Relaxed structures: P4/nmm SrHCl(001) on F-43m ZnSe(100)

2 cells of SrHCl(001) on 2 of ZnSe(100), with [1-10] along [001]; the film is strained by −2.3% and −2.3% in the plane and +2.7% along its normal. The learned potential PET-MAD placed the film on the substrate, for up to three pairs of terminations. DFT then relaxed up to 6 Å on each side of the interface, with the rest of the substrate held and the rest of the film rigid, and the same atoms of each slab alone.

The interface (12 Cl, 12 H, 14 Se, 12 Sr and 14 Zn atoms), relaxed in r2SCAN+rVV10:
64
Lattice="3.9914 3.9914 0 -3.9914 3.9914 0 0 0 53.76" pbc="T T F"
Zn 1.99 2.002 7.416
Se -0.246 1.996 7.54
Se 0.238 5.988 7.535
Zn -0.005 3.993 9.003
Zn 3.988 3.991 9.002
Se -2 4.002 10.431
Se 1.991 3.98 10.431
Zn -1.996 1.996 11.843
Zn 1.996 1.996 11.843
Se 0 1.996 13.254
Se 0 5.987 13.254
Zn 0 0 14.665
Zn 0 3.991 14.665
Se -1.996 3.991 16.076
Se 1.996 3.991 16.076
Zn -1.996 1.996 17.488
Zn 1.996 1.996 17.488
Se 0 1.996 18.899
Se 0 5.987 18.899
Zn -3.988 3.991 20.317
Zn 0.003 3.991 20.297
Se -1.977 3.992 21.712
Se 1.984 3.992 21.711
Zn -1.99 1.995 23.136
Zn -1.99 5.988 23.136
Se 0.006 1.754 24.565
Se 0.006 6.23 24.565
Zn 0 3.992 24.973
Cl -1.89 3.993 26.992
Cl 1.914 3.993 26.994
Sr 0.013 1.972 28.067
Sr 0.013 6.015 28.067
H -1.982 1.998 29.495
H -3.977 3.993 29.484
H 0.014 3.993 29.505
H -1.982 5.988 29.495
Sr -1.975 3.993 30.936
Sr 2.004 3.993 30.935
Cl 0.015 1.998 31.991
Cl 0.015 5.989 31.991
Cl -1.981 3.993 34.081
Cl 2.01 3.993 34.081
Sr 0.015 1.997 35.157
Sr 0.015 5.989 35.157
H -1.98 1.996 36.602
H -3.978 3.994 36.604
H 0.013 3.994 36.604
H -1.98 5.988 36.602
Sr -1.981 3.993 38.048
Sr 2.01 3.993 38.048
Cl 0.015 1.998 39.124
Cl 0.015 5.989 39.124
Cl -1.981 3.993 41.213
Cl 2.01 3.993 41.213
Sr 0.01 1.998 42.306
Sr 0.01 5.99 42.306
H -1.984 1.997 43.739
H -3.98 3.996 43.741
H 0.011 3.996 43.741
H -1.984 5.989 43.739
Sr -1.982 3.996 45.176
Sr 2.01 3.996 45.176
Cl 0.013 2.003 46.342
Cl 0.013 5.995 46.342

The strained slab of P4/nmm SrHCl(001) alone (12 Cl, 12 H and 12 Sr atoms), relaxed in r2SCAN+rVV10:
36
Lattice="3.9914 3.9914 0 -3.9914 3.9914 0 0 0 33.6" pbc="T T F"
Cl -1.975 3.997 7.06
Cl 2.016 3.997 7.06
Sr 0.021 2.001 8.224
Sr 0.021 5.992 8.224
H -1.977 1.999 9.661
H -3.972 3.994 9.662
H 0.02 3.994 9.662
H -1.977 5.99 9.661
Sr -1.975 3.995 11.098
Sr 2.016 3.995 11.098
Cl 0.019 1.997 12.19
Cl 0.019 5.989 12.19
Cl -1.977 3.992 14.28
Cl 2.015 3.992 14.28
Sr 0.019 1.997 15.356
Sr 0.019 5.989 15.356
H -1.975 1.996 16.801
H -3.974 3.994 16.803
H 0.018 3.994 16.803
H -1.975 5.987 16.801
Sr -1.977 3.993 18.247
Sr 2.015 3.993 18.247
Cl 0.019 1.997 19.323
Cl 0.019 5.989 19.323
Cl -1.977 3.992 21.412
Cl 2.015 3.992 21.412
Sr 0.015 1.998 22.504
Sr 0.015 5.989 22.504
H -1.979 1.997 23.938
H -3.975 3.995 23.94
H 0.016 3.995 23.94
H -1.979 5.989 23.938
Sr -1.977 3.996 25.375
Sr 2.014 3.996 25.375
Cl 0.018 2.003 26.54
Cl 0.018 5.994 26.54

The interface (12 Cl, 12 H, 14 Se, 12 Sr and 14 Zn atoms), relaxed in r2SCAN+rVV10:
64
Lattice="3.9914 3.9914 0 -3.9914 3.9914 0 0 0 56" pbc="T T F"
Se -0.01 1.993 7.024
Zn -0.003 0.492 8.75
Zn 0 3.499 8.746
Se -1.997 3.993 10.067
Se 1.991 3.994 10.07
Zn -1.974 5.989 11.497
Zn 1.976 5.99 11.499
Se 0 1.996 12.904
Se 0 5.987 12.904
Zn 0 0 14.315
Zn 0 3.991 14.315
Se -1.996 3.991 15.726
Se 1.996 3.991 15.726
Zn -1.996 1.996 17.137
Zn 1.996 1.996 17.137
Se 0 1.996 18.548
Se 0 5.987 18.548
Zn 0 0 19.959
Zn 0 3.991 19.959
Se -1.995 4.002 21.373
Se 1.996 3.98 21.351
Zn 1.998 5.966 22.744
Zn 1.997 2.023 22.791
Se -0.018 1.95 24.184
Se 0.022 5.942 24.184
Zn -3.506 3.911 25.517
Zn -0.479 3.912 25.515
Se -1.992 4.289 27.186
Cl -0.005 1.902 29.611
Cl 0.026 5.892 29.61
Sr -1.985 3.891 30.714
Sr 2.007 3.891 30.758
H 0.009 3.891 32.161
H -1.984 5.884 32.16
H 2.007 5.889 32.164
H 0.014 7.883 32.161
Sr 0.011 1.895 33.597
Sr 0.012 5.887 33.597
Cl -1.984 3.891 34.658
Cl 2.007 3.891 34.658
Cl 0.011 1.895 36.748
Cl 0.011 5.886 36.748
Sr -1.984 3.891 37.824
Sr 2.007 3.891 37.824
H 0.013 3.889 39.269
H -1.986 5.887 39.271
H 2.006 5.887 39.271
H 0.013 7.881 39.269
Sr 0.011 1.895 40.715
Sr 0.011 5.886 40.715
Cl -1.984 3.891 41.79
Cl 2.007 3.891 41.79
Cl 0.011 1.895 43.88
Cl 0.011 5.886 43.88
Sr -1.989 3.892 44.972
Sr 2.002 3.892 44.972
H 0.009 3.891 46.406
H -1.987 5.889 46.408
H 2.004 5.889 46.408
H 0.009 7.882 46.406
Sr 0.011 1.898 47.843
Sr 0.011 5.89 47.843
Cl -1.986 3.897 49.008
Cl 2.006 3.897 49.008
